Relaxed structures from a DFT study of these cases:
- a 2-atom In cluster on α-cristobalite SiO2(101) with 4.9 single silanols per nm²
- a single In adatom on α-cristobalite SiO2(101) with 4.9 single silanols per nm²
- a 3-atom In cluster on α-cristobalite SiO2(101) with 4.9 single silanols per nm²
- a 4-atom In cluster on α-cristobalite SiO2(101) with 4.9 single silanols per nm²
- a 5-atom In cluster on α-cristobalite SiO2(101) with 4.9 single silanols per nm²
- a 6-atom In cluster on α-cristobalite SiO2(101) with 4.9 single silanols per nm²

They can include metastable forms and reference structures, such as a clean host or a free molecule. Learned potentials proposed many of the starting structures, and made any amorphous part.

A slab (H16In2O64Si32, net moment 2 μB), relaxed in r2SCAN+rVV10 with the first 40 atoms held:
114
Lattice="12.8567 0 0 -2.0524 12.6918 0 0 0 26.8" pbc="T T F"
H 7.08 2.814 2
H 3.353 5.987 2
H -0.375 9.16 2
H 8.755 12.333 2
H 1.73 0.184 2.474
H 10.859 3.357 2.474
H 7.132 6.53 2.474
H 3.405 9.703 2.474
O 5.86 1.102 3.332
O 2.133 4.275 3.332
O 11.262 7.448 3.332
O 7.535 10.621 3.332
Si 6.589 2.542 3.355
Si 2.862 5.715 3.355
Si -0.866 8.888 3.355
Si 8.264 12.061 3.355
Si 2.254 0.294 3.843
O 9.267 0.518 3.774
Si 11.383 3.467 3.843
O 5.539 3.691 3.774
Si 7.656 6.64 3.843
O 1.812 6.864 3.774
Si 3.929 9.813 3.843
O 10.941 10.037 3.774
O 0 2.816 3.898
O 9.129 5.989 3.898
O 5.402 9.162 3.898
O 1.675 12.335 3.898
Si 5.232 0.017 4.345
O 2.383 1.84 4.29
Si 1.505 3.19 4.345
O 11.512 5.013 4.29
Si 10.634 6.363 4.345
O 7.785 8.186 4.29
Si 6.907 9.536 4.345
O 4.058 11.359 4.29
O 7.806 2.578 4.414
O 4.078 5.75 4.414
O 0.351 8.923 4.414
O 9.48 12.096 4.414
Si 9.102 1.721 4.849
O 10.41 2.67 4.866
Si 5.378 4.892 4.851
O 6.68 5.85 4.864
Si 1.646 8.063 4.852
O 2.954 9.014 4.866
Si 10.78 11.239 4.855
O -0.773 12.192 4.866
O 5.251 0.652 5.827
O 1.553 3.815 5.831
O 10.695 7.01 5.818
O 6.921 10.151 5.841
O 8.869 1.161 6.345
O 5.197 4.316 6.347
O 1.413 7.486 6.342
O 10.589 10.684 6.365
O 9.262 5.303 7.195
Si 4.615 0.386 7.284
O 0.13 2.143 7.263
Si 0.925 3.555 7.29
Si 10.041 6.72 7.255
O 5.47 8.524 7.305
Si 6.287 9.92 7.306
O 1.807 11.643 7.257
O 3.58 1.571 7.645
O -0.106 4.754 7.623
O 9.009 7.917 7.594
O 5.313 11.146 7.675
Si 9.41 1.347 7.857
Si 5.696 4.517 7.874
Si 1.936 7.657 7.863
Si 11.093 10.874 7.893
O 10.875 0.683 7.981
O 3.402 6.997 8.008
O 7.179 3.916 8.084
O -0.294 10.254 8.102
O 9.564 2.907 8.264
Si 8.723 4.282 8.341
O 5.8 6.081 8.274
O 2.075 9.213 8.27
O -1.675 12.424 8.336
O 5.788 0.415 8.392
Si 12.388 1.112 8.354
O 2.082 3.562 8.415
O 11.188 6.734 8.392
Si 4.917 7.431 8.361
O 7.479 9.89 8.405
Si 1.258 10.603 8.379
Si 8.807 9.04 8.732
Si 3.413 2.71 8.795
O 4.666 3.732 8.83
Si -0.35 5.872 8.766
O 0.914 6.879 8.849
Si 5.064 12.288 8.803
O 8.391 0.593 8.855
O 10.049 10.072 8.852
O 12.514 1.877 9.787
O 8.919 5.017 9.79
O 5.069 8.132 9.819
O 1.423 11.273 9.852
H 9.808 4.96 10.168
O -0.699 5.152 10.183
H 8.626 7.318 10.162
O 8.626 8.286 10.178
H 2.315 11.303 10.222
H 2.994 1.14 10.327
O 3.292 2.052 10.264
H -0.317 4.279 10.331
O 4.721 11.652 10.252
H 12.243 1.344 10.555
H 4.885 7.625 10.613
H 5.416 11.151 10.706
In 9.045 11.671 11.556
In 7.453 9.264 12.246

A slab (H16In2O64Si32, net moment 2 μB), relaxed in r2SCAN+rVV10 with the first 40 atoms held:
114
Lattice="12.8567 0 0 -2.0524 12.6918 0 0 0 26.8" pbc="T T F"
H 7.08 2.814 2
H 3.353 5.987 2
H -0.375 9.16 2
H 8.755 12.333 2
H 1.73 0.184 2.474
H 10.859 3.357 2.474
H 7.132 6.53 2.474
H 3.405 9.703 2.474
O 5.86 1.102 3.332
O 2.133 4.275 3.332
O 11.262 7.448 3.332
O 7.535 10.621 3.332
Si 6.589 2.542 3.355
Si 2.862 5.715 3.355
Si -0.866 8.888 3.355
Si 8.264 12.061 3.355
Si 2.254 0.294 3.843
O 9.267 0.518 3.774
Si 11.383 3.467 3.843
O 5.539 3.691 3.774
Si 7.656 6.64 3.843
O 1.812 6.864 3.774
Si 3.929 9.813 3.843
O 10.941 10.037 3.774
O 0 2.816 3.898
O 9.129 5.989 3.898
O 5.402 9.162 3.898
O 1.675 12.335 3.898
Si 5.232 0.017 4.345
O 2.383 1.84 4.29
Si 1.505 3.19 4.345
O 11.512 5.013 4.29
Si 10.634 6.363 4.345
O 7.785 8.186 4.29
Si 6.907 9.536 4.345
O 4.058 11.359 4.29
O 7.806 2.578 4.414
O 4.078 5.75 4.414
O 0.351 8.923 4.414
O 9.48 12.096 4.414
Si 9.109 1.721 4.846
Si 10.774 11.236 4.849
O 10.408 2.679 4.864
Si 5.378 4.891 4.854
O 6.678 5.85 4.865
Si 1.65 8.066 4.854
O 2.955 9.02 4.866
O -0.775 12.187 4.866
O 5.263 0.628 5.844
O 1.523 3.832 5.826
O 10.658 7.017 5.819
O 6.927 10.168 5.83
O 8.943 1.136 6.34
O 5.195 4.305 6.349
O 10.522 10.646 6.329
O 1.461 7.5 6.356
O 9.185 5.362 7.217
Si 4.595 0.389 7.295
O 0.123 2.147 7.264
Si 0.879 3.579 7.282
Si 9.982 6.769 7.257
O 5.474 8.541 7.293
Si 6.269 9.952 7.282
O 1.728 11.684 7.262
O 3.606 1.619 7.631
O -0.153 4.772 7.633
O 8.966 7.976 7.602
O 5.276 11.179 7.611
Si 11.064 10.827 7.842
Si 9.45 1.38 7.857
Si 5.687 4.518 7.88
Si 1.932 7.7 7.893
O -0.333 10.158 7.967
O 10.904 0.74 8.121
O 7.16 3.907 8.12
O 3.405 7.083 8.127
O 9.574 2.95 8.203
O 5.8 6.092 8.232
O -1.632 12.388 8.22
O 2.051 9.259 8.303
O 5.744 0.379 8.446
Si 12.461 1.081 8.378
O 2.052 3.613 8.396
Si 8.705 4.302 8.353
O 11.139 6.767 8.387
Si 4.95 7.453 8.376
O 7.433 9.974 8.409
Si 1.17 10.617 8.351
O 8.375 0.642 8.812
Si 3.37 2.751 8.769
O 4.645 3.745 8.844
Si -0.392 5.918 8.756
O 0.884 6.907 8.833
Si 8.748 9.094 8.754
O 10.034 10.07 8.839
Si 5.078 12.31 8.754
O 8.931 4.967 9.822
O 1.264 11.359 9.788
O -0.175 1.706 9.86
O 5.128 8.073 9.881
H 0.728 1.677 10.204
O 3.008 2.063 10.196
H 9.828 4.904 10.177
O -0.763 5.251 10.193
H 6.033 8.13 10.22
O 8.376 8.386 10.172
O 4.941 11.618 10.232
H 8.805 7.552 10.392
H 3.493 1.276 10.47
H -0.206 4.544 10.532
H 1.494 10.826 10.575
H 5.762 11.261 10.588
In 3.225 8.403 11.851
In 3.462 11.374 12.456

A slab (H16In2O64Si32, net moment 2 μB), relaxed in PBEsol with the first 40 atoms held:
114
Lattice="12.8567 0 0 -2.0524 12.6918 0 0 0 26.8" pbc="T T F"
H 7.08 2.814 2
H 3.353 5.987 2
H -0.375 9.16 2
H 8.755 12.333 2
H 1.73 0.184 2.474
H 10.859 3.357 2.474
H 7.132 6.53 2.474
H 3.405 9.703 2.474
O 5.86 1.102 3.332
O 2.133 4.275 3.332
O 11.262 7.448 3.332
O 7.535 10.621 3.332
Si 6.589 2.542 3.355
Si 2.862 5.715 3.355
Si -0.866 8.888 3.355
Si 8.264 12.061 3.355
Si 2.254 0.294 3.843
O 9.267 0.518 3.774
Si 11.383 3.467 3.843
O 5.539 3.691 3.774
Si 7.656 6.64 3.843
O 1.812 6.864 3.774
Si 3.929 9.813 3.843
O 10.941 10.037 3.774
O 0 2.816 3.898
O 9.129 5.989 3.898
O 5.402 9.162 3.898
O 1.675 12.335 3.898
Si 5.232 0.017 4.345
O 2.383 1.84 4.29
Si 1.505 3.19 4.345
O 11.512 5.013 4.29
Si 10.634 6.363 4.345
O 7.785 8.186 4.29
Si 6.907 9.536 4.345
O 4.058 11.359 4.29
O 7.806 2.578 4.414
O 4.078 5.75 4.414
O 0.351 8.923 4.414
O 9.48 12.096 4.414
Si 9.104 1.721 4.862
O 10.417 2.669 4.881
Si 5.382 4.892 4.864
O 6.686 5.853 4.88
Si 1.648 8.062 4.867
O 2.96 9.014 4.882
Si 10.783 11.239 4.871
O -0.766 12.194 4.882
O 5.255 0.646 5.837
O 1.558 3.798 5.846
O 10.703 7.011 5.825
O 6.917 10.137 5.856
O 8.858 1.182 6.372
O 5.207 4.331 6.376
O 1.403 7.497 6.369
O 10.598 10.707 6.4
O 9.249 5.3 7.199
Si 4.608 0.378 7.296
O 0.113 2.135 7.301
Si 0.925 3.543 7.312
Si 10.037 6.719 7.262
O 5.435 8.523 7.337
Si 6.278 9.91 7.33
O 1.801 11.628 7.274
O 3.566 1.57 7.645
O -0.112 4.753 7.619
O 9.004 7.927 7.587
O 5.313 11.154 7.693
Si 9.386 1.366 7.898
Si 5.683 4.532 7.92
Si 1.908 7.655 7.908
Si 11.078 10.893 7.946
O 10.849 0.684 8.027
O 3.375 6.986 8.06
O 7.173 3.941 8.164
O -0.304 10.28 8.188
O 9.555 2.924 8.331
O 5.78 6.093 8.348
O 2.053 9.21 8.339
O 5.775 0.426 8.419
Si 12.358 1.132 8.42
Si 8.724 4.314 8.392
O 11.178 6.742 8.412
Si 4.888 7.445 8.42
O 7.464 9.875 8.444
Si 1.259 10.62 8.439
O -1.701 12.439 8.429
O 2.072 3.557 8.455
Si 3.405 2.689 8.824
Si -0.372 5.849 8.788
Si 8.798 9.019 8.763
Si 5.049 12.286 8.835
O 8.368 0.609 8.906
O 4.655 3.724 8.869
O 0.89 6.865 8.902
O 10.033 10.069 8.898
O 12.458 1.93 9.848
O 8.969 5.092 9.823
O 5.033 8.167 9.875
O 1.476 11.317 9.902
H 9.896 5.042 10.146
H 8.653 7.243 10.148
O -0.764 5.088 10.183
O 8.628 8.226 10.196
H 2.401 11.343 10.224
H 3.09 1.049 10.312
O 3.284 2.003 10.286
H -0.467 4.157 10.252
O 4.673 11.644 10.284
H 12.186 1.378 10.622
H 4.887 7.649 10.682
H 5.346 11.073 10.716
In 9.008 11.697 11.544
In 7.448 9.26 12.235

A slab (H16In2O64Si32, net moment 2 μB), relaxed in rev-vdW-DF2 with the first 40 atoms held:
114
Lattice="12.8567 0 0 -2.0524 12.6918 0 0 0 26.8" pbc="T T F"
H 7.08 2.814 2
H 3.353 5.987 2
H -0.375 9.16 2
H 8.755 12.333 2
H 1.73 0.184 2.474
H 10.859 3.357 2.474
H 7.132 6.53 2.474
H 3.405 9.703 2.474
O 5.86 1.102 3.332
O 2.133 4.275 3.332
O 11.262 7.448 3.332
O 7.535 10.621 3.332
Si 6.589 2.542 3.355
Si 2.862 5.715 3.355
Si -0.866 8.888 3.355
Si 8.264 12.061 3.355
Si 2.254 0.294 3.843
O 9.267 0.518 3.774
Si 11.383 3.467 3.843
O 5.539 3.691 3.774
Si 7.656 6.64 3.843
O 1.812 6.864 3.774
Si 3.929 9.813 3.843
O 10.941 10.037 3.774
O 0 2.816 3.898
O 9.129 5.989 3.898
O 5.402 9.162 3.898
O 1.675 12.335 3.898
Si 5.232 0.017 4.345
O 2.383 1.84 4.29
Si 1.505 3.19 4.345
O 11.512 5.013 4.29
Si 10.634 6.363 4.345
O 7.785 8.186 4.29
Si 6.907 9.536 4.345
O 4.058 11.359 4.29
O 7.806 2.578 4.414
O 4.078 5.75 4.414
O 0.351 8.923 4.414
O 9.48 12.096 4.414
Si 9.102 1.717 4.868
O 10.418 2.67 4.892
Si 5.379 4.889 4.87
O 6.688 5.851 4.89
Si 1.647 8.06 4.871
O 2.962 9.015 4.892
Si 10.781 11.235 4.874
O -0.765 12.194 4.892
O 5.251 0.657 5.838
O 1.558 3.817 5.843
O 10.697 7.016 5.828
O 6.921 10.154 5.854
O 8.857 1.151 6.371
O 5.19 4.306 6.374
O 1.397 7.474 6.367
O 10.582 10.674 6.393
O 9.269 5.285 7.216
Si 4.612 0.383 7.303
O 0.136 2.124 7.287
Si 0.922 3.552 7.309
Si 10.037 6.72 7.271
O 5.468 8.504 7.324
Si 6.281 9.915 7.327
O 1.817 11.623 7.283
O -0.13 4.748 7.635
O 8.983 7.913 7.605
O 3.555 1.564 7.663
O 5.286 11.138 7.697
Si 9.418 1.325 7.891
Si 5.703 4.498 7.911
Si 1.94 7.63 7.896
Si 11.1 10.853 7.93
O 10.884 0.637 8.001
O 3.407 6.945 8.02
O 7.19 3.874 8.113
O -0.283 10.211 8.132
O 9.597 2.889 8.313
O 5.831 6.066 8.327
O 2.107 9.191 8.317
O 5.787 0.44 8.424
Si 12.396 1.094 8.394
Si 8.736 4.266 8.382
O 11.184 6.757 8.422
Si 4.919 7.411 8.397
O 7.469 9.9 8.447
Si 1.272 10.582 8.422
O -1.643 12.408 8.391
O 2.074 3.577 8.454
Si 3.401 2.699 8.835
Si -0.365 5.861 8.801
Si 8.795 9.025 8.771
Si 5.052 12.281 8.842
O 8.402 0.573 8.909
O 4.671 3.716 8.882
O 0.919 6.856 8.903
O 10.053 10.053 8.901
O 12.495 1.872 9.835
O 8.925 5.015 9.838
O 5.04 8.127 9.863
O 1.431 11.26 9.905
H 9.829 4.964 10.211
O -0.743 5.122 10.216
H 8.609 7.276 10.188
O 8.607 8.255 10.22
O 3.266 2.029 10.309
H -0.392 4.22 10.338
H 2.335 11.287 10.275
O 4.682 11.641 10.299
H 2.99 1.099 10.359
H 12.225 1.333 10.614
H 4.864 7.604 10.662
H 5.371 11.116 10.76
In 9.036 11.677 11.726
In 7.405 9.197 12.364

A slab (H16In3O64Si32, net moment 1 μB), relaxed in r2SCAN+rVV10 with the first 40 atoms held:
115
Lattice="12.8567 0 0 -2.0524 12.6918 0 0 0 26.8" pbc="T T F"
H 7.08 2.814 2
H 3.353 5.987 2
H -0.375 9.16 2
H 8.755 12.333 2
H 1.73 0.184 2.474
H 10.859 3.357 2.474
H 7.132 6.53 2.474
H 3.405 9.703 2.474
O 5.86 1.102 3.332
O 2.133 4.275 3.332
O 11.262 7.448 3.332
O 7.535 10.621 3.332
Si 6.589 2.542 3.355
Si 2.862 5.715 3.355
Si -0.866 8.888 3.355
Si 8.264 12.061 3.355
Si 2.254 0.294 3.843
O 9.267 0.518 3.774
Si 11.383 3.467 3.843
O 5.539 3.691 3.774
Si 7.656 6.64 3.843
O 1.812 6.864 3.774
Si 3.929 9.813 3.843
O 10.941 10.037 3.774
O 0 2.816 3.898
O 9.129 5.989 3.898
O 5.402 9.162 3.898
O 1.675 12.335 3.898
Si 5.232 0.017 4.345
O 2.383 1.84 4.29
Si 1.505 3.19 4.345
O 11.512 5.013 4.29
Si 10.634 6.363 4.345
O 7.785 8.186 4.29
Si 6.907 9.536 4.345
O 4.058 11.359 4.29
O 7.806 2.578 4.414
O 4.078 5.75 4.414
O 0.351 8.923 4.414
O 9.48 12.096 4.414
Si 1.648 8.066 4.837
Si 9.104 1.719 4.856
O 10.408 2.674 4.865
Si 5.376 4.893 4.854
O 6.682 5.844 4.864
O 2.953 9.018 4.867
Si 10.784 11.238 4.853
O -0.775 12.198 4.862
O 5.248 0.659 5.826
O 1.511 3.837 5.825
O 10.663 6.989 5.83
O 6.948 10.149 5.84
O 1.413 7.456 6.31
O 8.91 1.157 6.359
O 5.16 4.343 6.357
O 10.638 10.65 6.351
O 0.099 2.151 7.247
Si 4.612 0.414 7.284
Si 0.866 3.571 7.275
O 9.194 5.347 7.271
Si 9.995 6.754 7.274
O 5.529 8.476 7.276
Si 6.315 9.891 7.302
O 1.784 11.684 7.277
O 3.593 1.611 7.647
O -0.177 4.754 7.646
O 9.005 7.979 7.603
O 5.298 11.105 7.634
Si 1.974 7.661 7.807
Si 9.408 1.347 7.892
Si 5.671 4.52 7.885
Si -1.731 10.869 7.882
O 7.138 3.874 8.048
O 3.425 6.982 7.958
O 10.883 0.726 8.091
O 2.128 9.224 8.165
O -0.263 10.246 8.157
O -1.623 12.436 8.243
O 9.514 2.909 8.295
O 5.799 6.071 8.327
O 5.793 0.423 8.388
Si 12.424 1.103 8.373
O 2.04 3.608 8.384
Si 8.666 4.279 8.378
O 11.168 6.749 8.395
Si 4.928 7.436 8.361
O 7.463 9.889 8.442
Si 1.295 10.593 8.373
Si -0.346 5.929 8.738
O 8.376 0.546 8.848
Si 3.355 2.756 8.771
O 4.639 3.731 8.85
O 0.93 6.915 8.796
Si 8.821 9.077 8.79
O 10.071 10.104 8.831
Si 5.053 12.243 8.76
O -0.278 1.759 9.849
O 5 8.205 9.786
O 8.903 4.878 9.869
O 1.57 11.165 9.878
H 8.608 5.775 10.066
H 2.508 11.284 10.102
H 0.617 1.834 10.203
O 2.979 2.099 10.211
O 8.671 8.319 10.213
O 4.665 11.548 10.182
O -0.416 5.357 10.27
H 5.081 10.705 10.399
H 11.759 4.709 10.484
H 4.424 7.908 10.508
H 3.551 1.422 10.579
H 9.452 8.338 10.799
In 1.738 6.223 11.834
In -0.851 8.118 11.818
In 2.086 9.027 12.213

A slab (H16In3O64Si32, net moment 1 μB), relaxed in r2SCAN+rVV10 with the first 40 atoms held:
115
Lattice="12.8567 0 0 -2.0524 12.6918 0 0 0 26.8" pbc="T T F"
H 7.08 2.814 2
H 3.353 5.987 2
H -0.375 9.16 2
H 8.755 12.333 2
H 1.73 0.184 2.474
H 10.859 3.357 2.474
H 7.132 6.53 2.474
H 3.405 9.703 2.474
O 5.86 1.102 3.332
O 2.133 4.275 3.332
O 11.262 7.448 3.332
O 7.535 10.621 3.332
Si 6.589 2.542 3.355
Si 2.862 5.715 3.355
Si -0.866 8.888 3.355
Si 8.264 12.061 3.355
Si 2.254 0.294 3.843
O 9.267 0.518 3.774
Si 11.383 3.467 3.843
O 5.539 3.691 3.774
Si 7.656 6.64 3.843
O 1.812 6.864 3.774
Si 3.929 9.813 3.843
O 10.941 10.037 3.774
O 0 2.816 3.898
O 9.129 5.989 3.898
O 5.402 9.162 3.898
O 1.675 12.335 3.898
Si 5.232 0.017 4.345
O 2.383 1.84 4.29
Si 1.505 3.19 4.345
O 11.512 5.013 4.29
Si 10.634 6.363 4.345
O 7.785 8.186 4.29
Si 6.907 9.536 4.345
O 4.058 11.359 4.29
O 7.806 2.578 4.414
O 4.078 5.75 4.414
O 0.351 8.923 4.414
O 9.48 12.096 4.414
Si 5.371 4.89 4.849
Si 9.105 1.722 4.857
O 10.411 2.673 4.865
O 6.679 5.841 4.867
Si 1.653 8.065 4.851
O 2.953 9.023 4.865
Si 10.78 11.238 4.857
O -0.774 12.194 4.865
O 5.253 0.659 5.824
O 1.549 3.831 5.821
O 10.67 6.978 5.84
O 6.922 10.17 5.83
O 5.11 4.302 6.328
O 1.472 7.486 6.347
O 8.919 1.177 6.369
O 10.588 10.684 6.365
O 0.082 2.156 7.221
Si 0.869 3.573 7.25
O 9.173 5.334 7.233
O 1.744 11.68 7.231
Si 4.579 0.405 7.263
Si 9.995 6.727 7.284
O 5.494 8.494 7.262
Si 6.269 9.916 7.281
O 3.554 1.605 7.605
O -0.155 4.779 7.568
O 9.007 7.958 7.618
O 5.251 11.123 7.629
Si 5.635 4.484 7.847
Si 9.372 1.387 7.912
Si 1.955 7.702 7.879
Si 11.061 10.878 7.905
O 7.099 3.823 7.976
O 3.42 7.082 8.133
O -0.319 10.276 8.139
O 10.852 0.791 8.161
O 5.789 6.044 8.228
O 9.474 2.944 8.338
O 2.063 9.267 8.255
O -1.693 12.445 8.305
O 5.737 0.42 8.393
Si 12.405 1.141 8.373
O 2.009 3.595 8.396
Si 8.595 4.307 8.354
O 11.147 6.702 8.431
Si 4.975 7.431 8.381
O 7.438 9.937 8.4
Si 1.231 10.644 8.375
Si -0.347 5.891 8.728
O 8.333 0.568 8.841
Si 3.329 2.728 8.753
O 4.606 3.715 8.835
O 0.887 6.925 8.815
Si 8.757 9.072 8.769
Si 5.011 12.262 8.759
O 10.02 10.084 8.852
O 8.679 5.123 9.749
O -0.213 1.884 9.822
O 1.46 11.326 9.837
O 5.205 8.07 9.858
H -0.268 4.146 10.108
H 0.678 1.79 10.192
O 2.956 2.016 10.169
O -0.483 5.089 10.157
H 6.106 8.024 10.203
O 8.413 8.349 10.182
H 2.356 11.258 10.194
O 4.65 11.579 10.191
H 8.771 7.465 10.337
H 3.385 1.181 10.383
H 5.154 10.809 10.472
H 8.786 4.649 10.603
In 10.405 2.368 11.912
In 11.044 5.356 12.355
In 8.976 3.978 13.765

A slab (H16In3O64Si32, net moment 1 μB), relaxed in r2SCAN+rVV10 with the first 40 atoms held:
115
Lattice="12.8567 0 0 -2.0524 12.6918 0 0 0 26.8" pbc="T T F"
H 7.08 2.814 2
H 3.353 5.987 2
H -0.375 9.16 2
H 8.755 12.333 2
H 1.73 0.184 2.474
H 10.859 3.357 2.474
H 7.132 6.53 2.474
H 3.405 9.703 2.474
O 5.86 1.102 3.332
O 2.133 4.275 3.332
O 11.262 7.448 3.332
O 7.535 10.621 3.332
Si 6.589 2.542 3.355
Si 2.862 5.715 3.355
Si -0.866 8.888 3.355
Si 8.264 12.061 3.355
Si 2.254 0.294 3.843
O 9.267 0.518 3.774
Si 11.383 3.467 3.843
O 5.539 3.691 3.774
Si 7.656 6.64 3.843
O 1.812 6.864 3.774
Si 3.929 9.813 3.843
O 10.941 10.037 3.774
O 0 2.816 3.898
O 9.129 5.989 3.898
O 5.402 9.162 3.898
O 1.675 12.335 3.898
Si 5.232 0.017 4.345
O 2.383 1.84 4.29
Si 1.505 3.19 4.345
O 11.512 5.013 4.29
Si 10.634 6.363 4.345
O 7.785 8.186 4.29
Si 6.907 9.536 4.345
O 4.058 11.359 4.29
O 7.806 2.578 4.414
O 4.078 5.75 4.414
O 0.351 8.923 4.414
O 9.48 12.096 4.414
Si 5.372 4.89 4.85
Si 9.104 1.719 4.856
O 10.408 2.675 4.864
O 6.681 5.84 4.867
Si 1.653 8.065 4.852
O 2.953 9.022 4.866
Si 10.781 11.24 4.855
O -0.773 12.195 4.864
O 5.261 0.668 5.819
O 1.553 3.843 5.816
O 10.641 6.968 5.846
O 6.928 10.169 5.828
O 5.115 4.304 6.33
O 8.918 1.152 6.357
O 1.469 7.493 6.354
O 10.604 10.685 6.363
O 0.074 2.174 7.197
Si 0.877 3.578 7.246
O 1.775 11.676 7.222
Si 4.599 0.409 7.262
Si 9.999 6.765 7.313
O 5.509 8.488 7.261
Si 6.278 9.914 7.28
O 9.181 5.372 7.359
O 3.565 1.599 7.609
O -0.142 4.79 7.573
O 5.251 11.116 7.62
O 9.039 8.011 7.66
Si 5.646 4.477 7.849
Si 9.391 1.365 7.894
Si 1.972 7.704 7.88
Si -1.765 10.913 7.893
O 7.104 3.806 7.971
O 10.873 0.766 8.126
O 3.435 7.079 8.119
O -0.296 10.292 8.135
O 5.805 6.037 8.234
O 9.492 2.927 8.291
O 2.078 9.266 8.266
O -1.643 12.48 8.27
O 5.761 0.428 8.386
Si 12.415 1.157 8.357
O 2.019 3.591 8.387
Si 8.592 4.268 8.398
O 11.183 6.739 8.427
Si 4.991 7.424 8.378
O 7.44 9.946 8.401
Si 1.257 10.652 8.372
Si -0.329 5.899 8.728
O 8.357 0.551 8.836
Si 3.337 2.725 8.754
O 4.611 3.714 8.835
O 0.912 6.928 8.835
Si 8.784 9.138 8.805
Si 5.027 12.256 8.751
O 10.044 10.156 8.861
O -0.221 1.897 9.798
O 1.494 11.347 9.828
O 8.543 4.83 9.911
O 5.208 8.066 9.856
H 0.671 1.826 10.168
O 2.967 2.017 10.172
H -0.448 4.165 10.156
O -0.499 5.133 10.171
H 9.093 5.559 10.217
H 6.085 7.963 10.248
O 8.459 8.47 10.241
H 2.394 11.284 10.178
O 4.658 11.566 10.18
H 3.387 1.176 10.378
H 5.14 10.774 10.439
H 9.191 8.245 10.853
In -0.459 8.617 11.539
In 11.202 5.969 12.345
In 10.45 8.376 13.651

A slab (H16In3O64Si32, net moment 1 μB), relaxed in r2SCAN+rVV10 with the first 40 atoms held:
115
Lattice="12.8567 0 0 -2.0524 12.6918 0 0 0 26.8" pbc="T T F"
H 7.08 2.814 2
H 3.353 5.987 2
H -0.375 9.16 2
H 8.755 12.333 2
H 1.73 0.184 2.474
H 10.859 3.357 2.474
H 7.132 6.53 2.474
H 3.405 9.703 2.474
O 5.86 1.102 3.332
O 2.133 4.275 3.332
O 11.262 7.448 3.332
O 7.535 10.621 3.332
Si 6.589 2.542 3.355
Si 2.862 5.715 3.355
Si -0.866 8.888 3.355
Si 8.264 12.061 3.355
Si 2.254 0.294 3.843
O 9.267 0.518 3.774
Si 11.383 3.467 3.843
O 5.539 3.691 3.774
Si 7.656 6.64 3.843
O 1.812 6.864 3.774
Si 3.929 9.813 3.843
O 10.941 10.037 3.774
O 0 2.816 3.898
O 9.129 5.989 3.898
O 5.402 9.162 3.898
O 1.675 12.335 3.898
Si 5.232 0.017 4.345
O 2.383 1.84 4.29
Si 1.505 3.19 4.345
O 11.512 5.013 4.29
Si 10.634 6.363 4.345
O 7.785 8.186 4.29
Si 6.907 9.536 4.345
O 4.058 11.359 4.29
O 7.806 2.578 4.414
O 4.078 5.75 4.414
O 0.351 8.923 4.414
O 9.48 12.096 4.414
Si 1.648 8.066 4.837
Si 9.105 1.72 4.857
O 10.408 2.674 4.864
Si 5.376 4.894 4.855
O 6.682 5.844 4.864
O 2.953 9.018 4.866
Si 10.784 11.238 4.853
O -0.775 12.198 4.861
O 5.248 0.659 5.825
O 1.511 3.837 5.824
O 10.663 6.986 5.83
O 6.948 10.147 5.841
O 1.411 7.458 6.309
O 8.911 1.159 6.361
O 5.159 4.348 6.359
O 10.641 10.652 6.351
O 0.1 2.145 7.245
Si 4.612 0.41 7.282
Si 0.864 3.568 7.273
O 9.194 5.341 7.27
Si 9.994 6.748 7.274
O 5.534 8.468 7.274
Si 6.315 9.885 7.301
O 1.786 11.679 7.273
O 3.591 1.604 7.648
O -0.181 4.748 7.644
O 9.002 7.972 7.602
O 5.295 11.095 7.633
Si 1.969 7.659 7.806
Si 9.405 1.346 7.896
Si 5.666 4.52 7.889
Si -1.733 10.869 7.884
O 3.421 6.983 7.957
O 10.881 0.73 8.097
O 7.133 3.877 8.051
O 2.121 9.22 8.171
O -0.265 10.249 8.163
O -1.629 12.434 8.249
O 9.505 2.906 8.306
O 5.791 6.069 8.34
O 5.793 0.418 8.385
Si 12.423 1.104 8.375
O 2.038 3.606 8.382
Si 8.661 4.279 8.381
O 11.165 6.744 8.396
Si 4.923 7.435 8.363
O 7.462 9.884 8.441
Si 1.295 10.593 8.373
Si -0.348 5.923 8.737
O 8.375 0.537 8.847
Si 3.351 2.75 8.77
O 4.634 3.726 8.848
O 0.927 6.909 8.793
Si 8.82 9.071 8.788
O 10.071 10.097 8.829
Si 5.052 12.235 8.757
O -0.273 1.765 9.847
O 4.987 8.212 9.786
O 8.898 4.885 9.868
O 1.579 11.17 9.876
H 8.607 5.784 10.062
H 2.519 11.29 10.092
H 0.624 1.847 10.195
O 2.97 2.09 10.207
O 8.67 8.31 10.209
O 4.66 11.537 10.177
O -0.414 5.349 10.268
H 5.059 10.682 10.38
H 11.758 4.707 10.486
H 4.371 7.95 10.489
H 3.517 1.381 10.554
H 9.444 8.343 10.803
In 1.704 6.212 11.837
In -0.863 8.165 11.826
In 2.062 9.055 12.176
